Relaxed point defects in Ti2GeSi (P21/m)

Each is one defect in a periodic cell, named by the atoms that it adds and removes. Nearby atoms may have rearranged, and its site needn't be the most stable one. Unless it was free, the lattice is the bulk crystal's, which may come from another functional.

Mn in place of one Ti atom (Ge16MnSi16Ti31, net moment 2.7 μB), relaxed in PBEsol:
64
Lattice="4.9897 -7.3241 6.5593 -9.9794 0 -13.1187 0.0465 0 -13.119" pbc="T T T"
Ge -9.09 -0.877 -23.226
Si -8.168 -0.911 -20.001
Si -6.736 -2.752 -19.397
Ti -4.314 -6.409 -18.587
Ti -4.314 -2.759 -18.569
Ti -6.753 -4.591 -17.609
Ti -6.777 -0.909 -17.638
Ge -4.101 -4.616 -16.666
Ge -9.154 -0.914 -16.737
Ge -4.142 -0.909 -16.739
Ge -5.758 -2.748 -16.079
Ti -3.135 -2.711 -15.177
Mn -3.14 -6.409 -15.068
Ti -5.604 -4.573 -14.223
Ti -5.595 -0.914 -14.225
Si -3.179 -4.582 -13.442
Si -8.193 -0.916 -13.409
Si -3.181 -0.909 -13.39
Si -1.74 -6.409 -12.855
Si -6.752 -2.743 -12.839
Si -1.746 -2.741 -12.837
Ti -4.34 -6.409 -12.03
Ti 0.671 -6.409 -12.028
Ti -4.336 -2.746 -12.018
Ti 0.675 -2.734 -12.009
Ti -6.793 -4.579 -11.067
Ti -1.787 -4.584 -11.079
Ti -6.787 -0.912 -11.071
Ti -1.763 -0.902 -11.05
Ge -4.165 -4.579 -10.178
Ge 0.848 -4.584 -10.18
Ge -4.165 -0.905 -10.167
Ge -0.786 -6.409 -9.517
Ge -5.794 -2.749 -9.514
Ge -0.768 -2.745 -9.52
Ti -3.166 -6.409 -8.626
Ti 1.845 -6.409 -8.612
Ti 1.854 -2.782 -8.617
Ti -3.156 -2.744 -8.625
Ti -5.621 -4.58 -7.662
Ti -0.605 -4.579 -7.666
Ti -5.619 -0.929 -7.666
Ti -0.614 -0.92 -7.664
Si -3.203 -4.577 -6.849
Si 1.809 -4.584 -6.831
Si -3.207 -0.921 -6.84
Si -1.768 -6.409 -6.284
Si 3.251 -6.409 -6.276
Si -1.762 -2.75 -6.279
Ti 0.651 -6.409 -5.455
Ti 0.654 -2.747 -5.458
Ti -1.798 -4.581 -4.511
Ti -1.804 -0.914 -4.508
Ge 0.825 -4.589 -3.608
Ge -0.805 -2.744 -2.955
Ge -0.872 -6.409 -2.922
Ge 4.216 -6.409 -2.934
Ti 1.82 -6.409 -2.053
Ti 1.834 -2.749 -2.065
Ti -0.63 -4.564 -1.106
Ti -0.631 -0.913 -1.102
Si 1.782 -4.572 -0.28
Si 3.221 -6.409 0.279
Ge 4.179 -6.409 3.608
